Relaxed structures from a DFT study of the aqueous equilibrium [Cu(H2O)6]²⁺ + C3H6NO2⁻ ⇌ [Cu(C3H6NO2)(H2O)3]⁺ + 3 H2O; ligand, in any protonation state: L-alaninate

They can include metastable forms and fragments. Learned potentials proposed many of the starting structures.

A dissolved species (3 C, 1 Cu, 12 H, 1 N and 5 O atoms, charge +1, doublet), relaxed in B3LYP-D4 in a continuum of water:
22
pbc="F F F"
Cu 1.095 0.336 0.36
N -0.82 -0.045 0.763
C -1.585 -0.026 -0.507
C -3.061 0.287 -0.303
C -0.878 0.916 -1.497
O 0.365 1.17 -1.248
O -1.473 1.351 -2.488
H -1.155 0.69 1.395
H -0.947 -0.934 1.254
H -1.478 -1.03 -0.953
H -3.597 0.243 -1.261
H -3.511 -0.449 0.38
H -3.189 1.294 0.126
O 1.744 -0.086 2.249
O 1.59 -1.762 -0.439
O 2.92 1.123 -0.041
H 1.364 -0.892 2.638
H 2.708 -0.19 2.333
H 0.844 -2.13 -0.939
H 2.329 -1.762 -1.068
H 3.056 1.313 -0.985
H 3.68 0.582 0.232

A dissolved species (3 C, 1 Cu, 14 H, 1 N and 6 O atoms, charge +1, doublet), relaxed in B3LYP-D4 in a continuum of water:
25
pbc="F F F"
Cu 0.038 -0.606 0.737
N 0.523 0.988 -0.369
C -0.57 1.26 -1.333
C -0.088 1.989 -2.58
C -1.316 -0.054 -1.629
O -1.17 -0.999 -0.764
O -2.044 -0.15 -2.625
H 0.722 1.813 0.201
H 1.389 0.757 -0.865
H -1.308 1.885 -0.803
H 0.395 2.937 -2.3
H 0.638 1.373 -3.134
H -0.934 2.216 -3.244
O -1.61 0.67 1.951
O 1.904 -1.866 -0.157
O 1.342 -0.151 2.27
O -0.612 -2.261 1.751
H -1.951 0.181 2.716
H -1.248 1.487 2.328
H 1.732 -2.057 -1.092
H 1.982 -2.74 0.256
H 0.99 -0.367 3.15
H 2.177 -0.643 2.199
H -1.083 -2.885 1.174
H 0.1 -2.777 2.164

A dissolved species (3 C, 1 Cu, 10 H, 1 N and 4 O atoms, charge +1, doublet), relaxed in B3LYP-D4 in a continuum of water:
19
pbc="F F F"
Cu 0.6 -0.734 0.724
N 0.666 0.53 -0.808
C -0.505 1.438 -0.714
C -1.686 0.874 -1.507
C -0.889 1.582 0.763
O -0.492 0.629 1.548
O -1.574 2.532 1.146
H 1.542 1.056 -0.716
H 0.702 0.059 -1.717
H -0.237 2.432 -1.102
H -1.415 0.788 -2.57
H -1.969 -0.121 -1.13
H -2.552 1.545 -1.42
O 1.686 -2.173 -0.149
O 0.381 -1.903 2.33
H 1.136 -2.459 2.589
H 2.307 -1.895 -0.844
H 2.193 -2.752 0.446
H 0.107 -1.426 3.133

A dissolved species (3 C, 1 Cu, 16 H, 1 N and 7 O atoms, charge +1, doublet), relaxed in B3LYP-D4 in a continuum of water:
28
pbc="F F F"
Cu -0.454 0.35 0.858
N -0.751 0.159 -1.121
C 0.231 -0.572 -1.969
C 1.511 0.23 -2.145
C 0.422 -2 -1.401
O 1.58 -2.471 -1.329
O -0.635 -2.6 -1.034
H -1.668 -0.287 -1.211
H -0.867 1.108 -1.491
H -0.236 -0.718 -2.959
H 2.049 0.347 -1.193
H 2.177 -0.273 -2.858
H 1.276 1.229 -2.543
O 1.63 -0.783 1.186
O 0.487 2.18 0.605
O -1.45 -1.415 1.177
O -0.261 0.644 2.869
O -2.47 1.542 1.101
H 2.347 -0.133 1.233
H 1.888 -1.377 0.457
H 1.214 2.185 -0.04
H 0.88 2.489 1.439
H -1.12 -1.874 1.966
H -1.23 -2.004 0.4
H -1.115 0.649 3.334
H 0.269 -0.05 3.298
H -3.24 1.064 0.756
H -2.465 2.381 0.615

A dissolved species with 12 outer waters (3 C, 1 Cu, 38 H, 1 N and 18 O atoms, charge +1, doublet), relaxed in B3LYP-D4 in a continuum of water:
61
pbc="F F F"
Cu 0.239 0.31 0.431
N 1.033 1.979 -0.327
C 0.092 2.617 -1.27
C 0.802 3.384 -2.381
C -0.906 1.571 -1.787
O -1.031 0.501 -1.088
O -1.579 1.795 -2.809
H 1.27 2.612 0.449
H 1.906 1.721 -0.8
H -0.529 3.315 -0.684
H 1.464 4.146 -1.944
H 1.41 2.702 -2.996
H 0.075 3.889 -3.031
O -1.272 1.6 1.757
O 1.518 -1.219 -1.286
O 1.641 0.212 1.869
O -0.562 -1.437 1.074
H -2.047 1.033 1.959
H -0.862 1.818 2.621
H 0.849 -1.517 -1.952
H 1.822 -2.029 -0.852
H 1.344 -0.218 2.708
H 2.536 -0.138 1.612
H -0.901 -2.072 0.383
H 0.067 -1.937 1.617
O 4.063 -0.55 1.003
H 4.778 -0.103 1.48
H 4.035 -0.124 0.11
O -2.017 -1.505 4.06
H -2.069 -2.458 3.892
H -2.517 -1.087 3.318
O -3.393 -0.178 2.074
H -4.281 0.13 2.307
H -3.445 -0.474 1.125
O -1.594 -3.042 -0.789
H -1.139 -2.839 -1.65
H -1.566 -4.003 -0.677
O -3.365 -0.867 -0.554
H -2.61 -0.3 -0.833
H -2.982 -1.765 -0.616
O 0.53 -0.589 4.201
H 0.98 -1.054 4.922
H -0.387 -0.971 4.148
O -2.435 -0.553 -3.911
H -3.193 -0.868 -3.395
H -2.204 0.32 -3.503
O 3.541 0.53 -1.459
H 4.138 0.428 -2.215
H 2.824 -0.143 -1.582
O 0.458 -3.842 -5.027
H 0.204 -4.767 -4.876
H 1.424 -3.868 -5.116
O 0.201 2.133 4.067
H 0.367 1.181 4.27
H -0.178 2.52 4.87
O 1.487 3.668 2.1
H 1.11 3.126 2.828
H 2.429 3.743 2.31
O -0.386 -2.145 -3.017
H -0.093 -2.752 -3.735
H -1.095 -1.568 -3.399
